Relaxed structures from a DFT study of the Si adatom on Si-terminated MnP-type NiSi(011)

They can include metastable forms and reference structures, such as a clean host or a free molecule. Learned potentials proposed many of the starting structures, and made any amorphous part.

A slab (Ni48Si57), relaxed in r2SCAN with the first 40 atoms held:
105
Lattice="10.2218 -6.4968 0 10.2218 6.4968 0 0 0 24" pbc="T T F"
Si 11.136 -5.131 6.5
Si 6.753 -1.883 6.5
Si 11.863 -1.883 6.5
Si 16.974 -1.883 6.5
Si 6.025 1.366 6.5
Si 11.136 1.366 6.5
Si 16.246 1.366 6.5
Si 11.864 4.614 6.5
Si 9.308 -3.475 7.456
Si 14.419 -3.475 7.456
Si 3.469 -0.227 7.456
Si 8.58 -0.227 7.456
Si 13.691 -0.227 7.456
Si 18.802 -0.227 7.456
Si 9.308 3.022 7.456
Si 14.419 3.022 7.456
Ni 7.627 -4.775 8.236
Ni 12.738 -4.775 8.236
Ni 5.15 -1.527 8.236
Ni 10.261 -1.527 8.236
Ni 15.372 -1.527 8.236
Ni 7.627 1.722 8.236
Ni 12.738 1.722 8.236
Ni 10.261 4.97 8.236
Ni 10.183 -5.358 8.587
Ni 7.706 -2.11 8.587
Ni 12.816 -2.11 8.587
Ni 5.072 1.138 8.587
Ni 10.183 1.138 8.587
Ni 15.293 1.138 8.587
Ni 7.706 4.387 8.587
Ni 12.816 4.387 8.587
Si 6.025 -3.41 9.367
Si 11.136 -3.41 9.367
Si 1.642 -0.162 9.367
Si 6.753 -0.162 9.367
Si 11.863 -0.162 9.367
Si 16.974 -0.162 9.367
Si 6.025 3.087 9.367
Si 11.136 3.087 9.367
Si 8.589 -5.065 10.341
Si 4.188 -1.822 10.335
Si 9.304 -1.809 10.342
Si 14.417 -1.816 10.334
Si 3.474 1.425 10.327
Si 8.584 1.429 10.346
Si 13.7 1.428 10.338
Si 9.291 4.678 10.337
Ni 10.257 -6.386 11.118
Ni 7.628 -3.129 11.119
Ni 12.73 -3.127 11.113
Ni 5.151 0.108 11.116
Ni 15.368 0.108 11.14
Ni 7.627 3.359 11.136
Ni 12.742 3.363 11.133
Ni 10.26 0.119 11.154
Ni 2.608 -0.453 11.445
Ni 5.067 2.779 11.433
Ni 10.176 2.796 11.445
Ni 15.284 2.793 11.445
Ni 10.174 -3.698 11.458
Ni 12.829 -0.457 11.463
Ni 17.931 -0.454 11.458
Ni 7.711 -0.447 11.452
Si 11.821 -5.029 12.23
Si 6.058 -1.771 12.224
Si 11.166 -1.769 12.242
Si 11.841 1.486 12.229
Si 16.947 1.484 12.216
Si 11.163 4.731 12.214
Si 16.27 -1.788 12.254
Si 6.705 1.478 12.253
Si 13.72 -3.493 13.153
Si 8.606 2.989 13.25
Si 8.594 -3.498 13.251
Si 4.201 -0.254 13.257
Si 9.28 -0.254 13.288
Si 14.416 -0.247 13.276
Si 19.527 -0.246 13.27
Si 13.719 2.993 13.268
Ni 10.288 -4.807 14.006
Ni 2.499 -1.563 13.956
Ni 7.589 -1.564 13.978
Ni 12.755 -1.583 13.987
Ni 17.835 -1.569 13.977
Ni 10.3 1.678 13.972
Ni 15.408 1.683 13.983
Ni 5.152 1.708 14.081
Ni 5.109 -2.187 14.218
Ni 10.198 -2.194 14.225
Ni 2.598 1.073 14.211
Ni 7.661 1.059 14.227
Ni 12.792 1.056 14.218
Ni 17.9 1.062 14.201
Ni 10.23 4.304 14.203
Ni 15.348 -2.201 14.327
Si 6.798 -3.49 14.974
Si 11.812 -3.483 15.04
Si 11.127 -0.268 14.95
Si 0.91 -0.234 14.96
Si 5.99 -0.243 15.009
Si 16.244 -0.245 14.966
Si 11.907 3.007 14.974
Si 6.927 3.021 15.1
Si 14.05 -3.562 15.643

A slab (Ni48Si57), relaxed in r2SCAN with the first 40 atoms held:
105
Lattice="10.2218 -6.4968 0 10.2218 6.4968 0 0 0 24" pbc="T T F"
Si 11.136 -5.131 6.5
Si 6.753 -1.883 6.5
Si 11.863 -1.883 6.5
Si 16.974 -1.883 6.5
Si 6.025 1.366 6.5
Si 11.136 1.366 6.5
Si 16.246 1.366 6.5
Si 11.864 4.614 6.5
Si 9.308 -3.475 7.456
Si 14.419 -3.475 7.456
Si 3.469 -0.227 7.456
Si 8.58 -0.227 7.456
Si 13.691 -0.227 7.456
Si 18.802 -0.227 7.456
Si 9.308 3.022 7.456
Si 14.419 3.022 7.456
Ni 7.627 -4.775 8.236
Ni 12.738 -4.775 8.236
Ni 5.15 -1.527 8.236
Ni 10.261 -1.527 8.236
Ni 15.372 -1.527 8.236
Ni 7.627 1.722 8.236
Ni 12.738 1.722 8.236
Ni 10.261 4.97 8.236
Ni 10.183 -5.358 8.587
Ni 7.706 -2.11 8.587
Ni 12.816 -2.11 8.587
Ni 5.072 1.138 8.587
Ni 10.183 1.138 8.587
Ni 15.293 1.138 8.587
Ni 7.706 4.387 8.587
Ni 12.816 4.387 8.587
Si 6.025 -3.41 9.367
Si 11.136 -3.41 9.367
Si 1.642 -0.162 9.367
Si 6.753 -0.162 9.367
Si 11.863 -0.162 9.367
Si 16.974 -0.162 9.367
Si 6.025 3.087 9.367
Si 11.136 3.087 9.367
Si 8.59 -5.061 10.339
Si 4.195 -1.822 10.33
Si 9.303 -1.816 10.34
Si 14.406 -1.819 10.341
Si 3.479 1.434 10.331
Si 8.588 1.43 10.337
Si 13.699 1.423 10.336
Si 9.3 4.68 10.334
Ni 10.258 -6.385 11.13
Ni 7.633 -3.128 11.144
Ni 5.145 0.116 11.129
Ni 15.373 0.115 11.126
Ni 7.633 3.364 11.132
Ni 12.74 3.362 11.116
Ni 12.738 -3.139 11.151
Ni 10.257 0.116 11.154
Ni 10.182 -3.711 11.445
Ni 2.607 -0.468 11.428
Ni 7.71 -0.453 11.444
Ni 17.939 -0.454 11.446
Ni 5.057 2.796 11.448
Ni 15.285 2.793 11.447
Ni 12.824 -0.464 11.473
Ni 10.171 2.789 11.45
Si 11.851 -5.039 12.206
Si 6.046 -1.768 12.214
Si 11.154 -1.775 12.23
Si 16.279 -1.771 12.215
Si 6.715 1.482 12.216
Si 11.84 1.487 12.208
Si 16.949 1.478 12.218
Si 11.17 4.72 12.216
Si 8.608 -3.514 13.274
Si 13.693 -3.511 13.293
Si 4.175 -0.262 13.258
Si 9.282 -0.278 13.27
Si 14.414 -0.267 13.257
Si 19.519 -0.277 13.262
Si 8.591 2.98 13.267
Si 13.702 2.991 13.257
Ni 10.3 -4.839 13.948
Ni 2.486 -1.571 13.97
Ni 7.58 -1.579 13.952
Ni 12.728 -1.553 14.009
Ni 17.826 -1.583 13.97
Ni 5.171 1.67 13.97
Ni 10.279 1.673 13.979
Ni 15.399 1.672 13.961
Ni 5.097 -2.209 14.198
Ni 10.224 -2.211 14.221
Ni 15.347 -2.216 14.197
Ni 2.562 1.034 14.225
Ni 7.657 1.029 14.192
Ni 17.894 1.031 14.198
Ni 12.792 1.052 14.179
Ni 10.221 4.284 14.203
Si 11.876 -3.555 15.009
Si 6.785 -3.511 14.952
Si 0.873 -0.261 14.974
Si 5.979 -0.264 14.975
Si 16.212 -0.265 14.969
Si 11.069 -0.198 14.981
Si 6.79 2.971 14.979
Si 11.905 2.983 14.966
Si 11.949 -1.742 16.413
